Relaxed structures: Al2PAs

A uniaxial stress strained Al2PAs along [001]. Positive strain is tensile. The atoms and the rest of the lattice relaxed, so that the only stress is the imposed one.

Al2PAs (P-4m2), relaxed in optPBE-vdW (VASP):
{"group": "P-4m2", "cell": {"a": 3.98, "c": 5.631}, "sites": [["Al", "2g", 0, 0.5, 0.2591], ["As", "1a", 0, 0, 0], ["P", "1c", 0.5, 0.5, 0.5]]}

Al2PAs (P-4m2), -2.4% uniaxial strain along [001], relaxed in r2SCAN (VASP):
{"group": "P-4m2", "cell": {"a": 3.972, "c": 5.439}, "sites": [["Al", "2g", 0, 0.5, 0.2586], ["As", "1a", 0, 0, 0], ["P", "1c", 0.5, 0.5, 0.5]]}

Al2PAs (P-4m2), -2.4% uniaxial strain along [001], relaxed in PBEsol (Quantum ESPRESSO):
{"group": "P-4m2", "cell": {"a": 3.971, "c": 5.436}, "sites": [["Al", "2g", 0, 0.5, 0.2588], ["As", "1a", 0, 0, 0], ["P", "1c", 0.5, 0.5, 0.5]]}

Al2PAs (P-4m2), -2.4% uniaxial strain along [001], relaxed in LDA (GPAW):
{"group": "P-4m2", "cell": {"a": 3.947, "c": 5.402}, "sites": [["Al", "2g", 0, 0.5, 0.2587], ["As", "1a", 0, 0, 0], ["P", "1c", 0.5, 0.5, 0.5]]}

Al2PAs (P-4m2), -2.4% uniaxial strain along [001], relaxed in optPBE-vdW (VASP):
{"group": "P-4m2", "cell": {"a": 4.012, "c": 5.496}, "sites": [["Al", "2g", 0, 0.5, 0.2593], ["As", "1a", 0, 0, 0], ["P", "1c", 0.5, 0.5, 0.5]]}

Al2PAs (P-4m2), -1.2% uniaxial strain along [001], relaxed in r2SCAN (VASP):
{"group": "P-4m2", "cell": {"a": 3.956, "c": 5.506}, "sites": [["Al", "2g", 0, 0.5, 0.2585], ["As", "1a", 0, 0, 0], ["P", "1c", 0.5, 0.5, 0.5]]}

Al2PAs (P-4m2), -1.2% uniaxial strain along [001], relaxed in PBEsol (Quantum ESPRESSO):
{"group": "P-4m2", "cell": {"a": 3.955, "c": 5.502}, "sites": [["Al", "2g", 0, 0.5, 0.2587], ["As", "1a", 0, 0, 0], ["P", "1c", 0.5, 0.5, 0.5]]}

Al2PAs (P-4m2), -1.2% uniaxial strain along [001], relaxed in LDA (GPAW):
{"group": "P-4m2", "cell": {"a": 3.93, "c": 5.468}, "sites": [["Al", "2g", 0, 0.5, 0.2585], ["As", "1a", 0, 0, 0], ["P", "1c", 0.5, 0.5, 0.5]]}

Al2PAs (P-4m2), -1.2% uniaxial strain along [001], relaxed in optPBE-vdW (VASP):
{"group": "P-4m2", "cell": {"a": 3.996, "c": 5.563}, "sites": [["Al", "2g", 0, 0.5, 0.2592], ["As", "1a", 0, 0, 0], ["P", "1c", 0.5, 0.5, 0.5]]}

Al2PAs (P-4m2), +1.2% uniaxial strain along [001], relaxed in r2SCAN (VASP):
{"group": "P-4m2", "cell": {"a": 3.925, "c": 5.64}, "sites": [["Al", "2g", 0, 0.5, 0.2582], ["As", "1a", 0, 0, 0], ["P", "1c", 0.5, 0.5, 0.5]]}

Al2PAs (P-4m2), +1.2% uniaxial strain along [001], relaxed in PBEsol (Quantum ESPRESSO):
{"group": "P-4m2", "cell": {"a": 3.923, "c": 5.636}, "sites": [["Al", "2g", 0, 0.5, 0.2584], ["As", "1a", 0, 0, 0], ["P", "1c", 0.5, 0.5, 0.5]]}

Al2PAs (P-4m2), +1.2% uniaxial strain along [001], relaxed in LDA (GPAW):
{"group": "P-4m2", "cell": {"a": 3.898, "c": 5.601}, "sites": [["Al", "2g", 0, 0.5, 0.2583], ["As", "1a", 0, 0, 0], ["P", "1c", 0.5, 0.5, 0.5]]}

Al2PAs (P-4m2), +1.2% uniaxial strain along [001], relaxed in optPBE-vdW (VASP):
{"group": "P-4m2", "cell": {"a": 3.965, "c": 5.698}, "sites": [["Al", "2g", 0, 0.5, 0.259], ["As", "1a", 0, 0, 0], ["P", "1c", 0.5, 0.5, 0.5]]}

Al2PAs (P-4m2), +2.4% uniaxial strain along [001], relaxed in r2SCAN (VASP):
{"group": "P-4m2", "cell": {"a": 3.911, "c": 5.707}, "sites": [["Al", "2g", 0, 0.5, 0.2581], ["As", "1a", 0, 0, 0], ["P", "1c", 0.5, 0.5, 0.5]]}

Al2PAs (P-4m2), +2.4% uniaxial strain along [001], relaxed in PBEsol (Quantum ESPRESSO):
{"group": "P-4m2", "cell": {"a": 3.908, "c": 5.703}, "sites": [["Al", "2g", 0, 0.5, 0.2583], ["As", "1a", 0, 0, 0], ["P", "1c", 0.5, 0.5, 0.5]]}

Al2PAs (P-4m2), +2.4% uniaxial strain along [001], relaxed in LDA (GPAW):
{"group": "P-4m2", "cell": {"a": 3.883, "c": 5.667}, "sites": [["Al", "2g", 0, 0.5, 0.2582], ["As", "1a", 0, 0, 0], ["P", "1c", 0.5, 0.5, 0.5]]}

Al2PAs (P-4m2), +2.4% uniaxial strain along [001], relaxed in optPBE-vdW (VASP):
{"group": "P-4m2", "cell": {"a": 3.951, "c": 5.766}, "sites": [["Al", "2g", 0, 0.5, 0.2589], ["As", "1a", 0, 0, 0], ["P", "1c", 0.5, 0.5, 0.5]]}

Al2PAs (P-4m2), +2.4% uniaxial strain along [001], other dimensions held, relaxed in r2SCAN (VASP):
{"group": "P-4m2", "cell": {"a": 3.94, "c": 5.707}, "sites": [["Al", "2g", 0, 0.5, 0.2581], ["As", "1a", 0, 0, 0], ["P", "1c", 0.5, 0.5, 0.5]]}

Al2PAs (P-4m2), +2.4% uniaxial strain along [001], other dimensions held, relaxed in PBEsol (Quantum ESPRESSO):
{"group": "P-4m2", "cell": {"a": 3.938, "c": 5.703}, "sites": [["Al", "2g", 0, 0.5, 0.2583], ["As", "1a", 0, 0, 0], ["P", "1c", 0.5, 0.5, 0.5]]}

Al2PAs (P-4m2), +2.4% uniaxial strain along [001], other dimensions held, relaxed in LDA (GPAW):
{"group": "P-4m2", "cell": {"a": 3.914, "c": 5.667}, "sites": [["Al", "2g", 0, 0.5, 0.2582], ["As", "1a", 0, 0, 0], ["P", "1c", 0.5, 0.5, 0.5]]}

Al2PAs (P-4m2), +2.4% uniaxial strain along [001], other dimensions held, relaxed in optPBE-vdW (VASP):
{"group": "P-4m2", "cell": {"a": 3.98, "c": 5.766}, "sites": [["Al", "2g", 0, 0.5, 0.2589], ["As", "1a", 0, 0, 0], ["P", "1c", 0.5, 0.5, 0.5]]}
